Relaxed structures from a DFT study of the reaction O-Ru(EtCp)* + O3 → O-Ru(EtCpO3)* (oxidant's insertion; following O-H* + Ru(EtCp)(dmpd) → O-Ru(EtCp)* + Hdmpd; the grafted Ru is bonded to one O and one OH of the surface; dmpd = 2,4-dimethylpentadienyl) on α-cristobalite SiO2(101) with 4.9 single silanols per nm²

They can include metastable forms and reference structures, such as a clean host or a free molecule. Learned potentials proposed many of the starting structures, and made any amorphous part.

A slab (C7H24O67RuSi32), relaxed in r2SCAN+rVV10 with the first 40 atoms held:
131
Lattice="12.8567 0 0 -2.0524 12.6918 0 0 0 27.5" pbc="T T F"
H 7.08 2.814 6
H 3.353 5.987 6
H -0.375 9.16 6
H 8.755 12.333 6
H 1.73 0.184 6.474
H 10.859 3.357 6.474
H 7.132 6.53 6.474
H 3.405 9.703 6.474
O 5.86 1.102 7.332
O 2.133 4.275 7.332
O 11.262 7.448 7.332
O 7.535 10.621 7.332
Si 6.589 2.542 7.355
Si 2.862 5.715 7.355
Si -0.866 8.888 7.355
Si 8.264 12.061 7.355
Si 2.254 0.294 7.843
O 9.266 0.518 7.774
Si 11.383 3.467 7.843
O 5.539 3.691 7.774
Si 7.656 6.64 7.843
O 1.812 6.864 7.774
Si 3.929 9.813 7.843
O 10.942 10.037 7.774
O 0 2.816 7.898
O 9.129 5.989 7.898
O 5.402 9.162 7.898
O 1.675 12.335 7.898
Si 5.232 0.017 8.345
O 2.383 1.84 8.29
Si 1.505 3.19 8.345
O 11.512 5.013 8.29
Si 10.634 6.363 8.345
O 7.785 8.186 8.29
Si 6.907 9.536 8.345
O 4.058 11.358 8.29
O 7.806 2.577 8.414
O 4.078 5.75 8.414
O 0.351 8.923 8.414
O 9.48 12.096 8.414
Si 1.654 8.072 8.847
Si 9.102 1.717 8.855
O 10.407 2.671 8.866
Si 5.377 4.891 8.855
O 6.68 5.846 8.865
O 2.958 9.022 8.862
Si 10.777 11.237 8.851
O -0.777 12.192 8.863
O 5.296 0.668 9.814
O 1.476 3.802 9.848
O 10.66 6.985 9.832
O 6.947 10.182 9.82
O 8.884 1.138 10.35
O 10.564 10.643 10.337
O 5.175 4.323 10.354
O 1.486 7.53 10.358
O 1.723 11.68 11.115
Si 4.578 0.389 11.225
O 5.539 8.453 11.201
O 0.063 2.152 11.337
Si 0.864 3.56 11.327
O 9.254 5.274 11.253
Si 10.012 6.707 11.279
Si 6.285 9.89 11.253
O 3.579 1.608 11.545
O 8.961 7.891 11.618
O 5.227 11.059 11.601
O -0.129 4.773 11.734
Si 9.373 1.293 11.887
Si 5.661 4.491 11.891
Si 1.96 7.777 11.882
Si 11.067 10.832 11.865
O 10.837 0.657 12.082
O 7.144 3.896 12.092
O -0.31 10.223 12.058
O 3.426 7.158 12.159
O 9.491 2.846 12.312
O 5.765 6.052 12.302
O 2.074 9.334 12.302
Si 1.209 10.721 12.333
O -1.685 12.392 12.256
O 5.726 0.366 12.374
Si 12.367 1.062 12.41
O 2.057 3.556 12.418
Si 8.689 4.245 12.378
O 11.169 6.752 12.404
Si 4.992 7.461 12.366
O 7.439 9.917 12.387
Si 8.754 9.039 12.742
Si 4.986 12.201 12.719
O 8.319 0.485 12.828
Si 3.371 2.671 12.753
O 4.636 3.683 12.841
Si -0.333 5.957 12.819
O 0.907 6.998 12.824
O 10.034 10.019 12.816
O 1.447 11.521 13.7
O 8.879 4.942 13.841
O 5.256 8.187 13.81
O 12.444 1.64 13.918
H 3.245 0.9 14.089
O 3.114 1.862 14.133
H 6.168 8.125 14.134
O 4.654 11.419 14.144
O 8.392 8.339 14.172
H 5.118 10.573 14.235
H 0.438 1.932 14.26
H 9.716 4.768 14.287
O -0.529 5.347 14.304
H 8.76 7.462 14.333
H 0.517 8.542 14.626
H 2.84 7.647 14.662
H -0.78 11.347 14.841
H -0.217 5.886 15.049
Ru 2.582 10.723 15.17
H -1.535 9.805 15.254
C 2.442 7.957 15.626
C 0.979 8.5 15.612
C -1.196 10.76 15.66
H 10.782 11.281 16.041
O 0.235 7.473 16.309
C 3.224 9.049 16.315
C 1.075 9.833 16.319
O 2.336 6.729 16.371
H 4.263 8.888 16.577
C -0.161 10.561 16.762
C 2.329 9.887 17.038
O 1.225 6.98 17.244
H 0.129 11.528 17.184
H -0.61 9.989 17.585
H 2.539 10.476 17.922

A slab (C7H24O67RuSi32, net moment 2 μB), relaxed in r2SCAN+rVV10 with the first 40 atoms held:
131
Lattice="12.8567 0 0 -2.0524 12.6918 0 0 0 27.5" pbc="T T F"
H 7.08 2.814 6
H 3.353 5.987 6
H -0.375 9.16 6
H 8.755 12.333 6
H 1.73 0.184 6.474
H 10.859 3.357 6.474
H 7.132 6.53 6.474
H 3.405 9.703 6.474
O 5.86 1.102 7.332
O 2.133 4.275 7.332
O 11.262 7.448 7.332
O 7.535 10.621 7.332
Si 6.589 2.542 7.355
Si 2.862 5.715 7.355
Si -0.866 8.888 7.355
Si 8.264 12.061 7.355
Si 2.254 0.294 7.843
O 9.266 0.518 7.774
Si 11.383 3.467 7.843
O 5.539 3.691 7.774
Si 7.656 6.64 7.843
O 1.812 6.864 7.774
Si 3.929 9.813 7.843
O 10.942 10.037 7.774
O 0 2.816 7.898
O 9.129 5.989 7.898
O 5.402 9.162 7.898
O 1.675 12.335 7.898
Si 5.232 0.017 8.345
O 2.383 1.84 8.29
Si 1.505 3.19 8.345
O 11.512 5.013 8.29
Si 10.634 6.363 8.345
O 7.785 8.186 8.29
Si 6.907 9.536 8.345
O 4.058 11.358 8.29
O 7.806 2.577 8.414
O 4.078 5.75 8.414
O 0.351 8.923 8.414
O 9.48 12.096 8.414
Si 1.655 8.073 8.847
Si 9.102 1.717 8.855
O 10.407 2.671 8.866
Si 5.377 4.89 8.855
O 6.68 5.846 8.865
O 2.959 9.021 8.862
Si 10.777 11.237 8.851
O -0.777 12.192 8.864
O 5.3 0.668 9.814
O 1.477 3.8 9.848
O 10.662 6.983 9.833
O 6.947 10.181 9.821
O 10.557 10.644 10.336
O 8.885 1.139 10.35
O 5.172 4.319 10.352
O 1.487 7.537 10.361
O 1.731 11.668 11.104
Si 4.579 0.381 11.222
O 5.546 8.447 11.204
O 0.065 2.147 11.334
Si 0.866 3.555 11.328
O 9.256 5.269 11.25
Si 10.014 6.702 11.279
Si 6.289 9.885 11.254
O 3.575 1.596 11.542
O 8.963 7.884 11.62
O 5.229 11.052 11.605
O -0.126 4.767 11.737
Si 9.373 1.291 11.887
Si 5.659 4.482 11.888
Si 1.961 7.78 11.887
Si 11.065 10.829 11.862
O -0.311 10.22 12.044
O 10.838 0.656 12.082
O 7.144 3.89 12.085
O 3.428 7.163 12.162
O 9.491 2.844 12.317
O 5.761 6.042 12.301
O 2.071 9.336 12.319
Si 1.204 10.725 12.329
O -1.686 12.387 12.259
O 5.725 0.359 12.373
Si 12.368 1.059 12.41
O 2.06 3.547 12.418
Si 8.687 4.242 12.375
O 11.17 6.744 12.406
Si 4.995 7.455 12.367
O 7.443 9.914 12.388
Si 8.757 9.034 12.743
Si 4.987 12.198 12.719
O 8.32 0.482 12.827
Si 3.371 2.659 12.752
O 4.638 3.669 12.839
Si -0.33 5.951 12.822
O 0.909 6.994 12.824
O 10.038 10.012 12.817
O 1.43 11.539 13.689
O 8.871 4.944 13.838
O 5.265 8.175 13.812
O 12.448 1.64 13.916
H 3.239 0.882 14.076
O 3.116 1.845 14.129
H 6.179 8.114 14.131
O 4.657 11.42 14.148
O 8.396 8.332 14.172
H 0.445 1.922 14.259
H 9.701 4.762 14.292
O -0.524 5.345 14.308
H 8.755 7.451 14.327
H 5.15 10.594 14.258
H 2.873 7.617 14.662
H 0.536 8.471 14.657
H -0.793 11.254 14.857
H -0.19 5.866 15.055
Ru 2.567 10.699 15.148
H -1.52 9.704 15.292
C 2.485 7.926 15.631
C 1.014 8.443 15.636
C -1.192 10.668 15.686
H 10.781 11.179 16.071
C 3.257 9.037 16.299
C 1.098 9.782 16.331
O 2.414 6.702 16.386
O 0.298 7.408 16.351
H 4.305 8.905 16.541
C -0.144 10.497 16.78
C 2.363 9.864 17.031
H 0.135 11.474 17.188
O 1.312 6.94 17.274
H -0.574 9.928 17.614
H 2.579 10.464 17.907
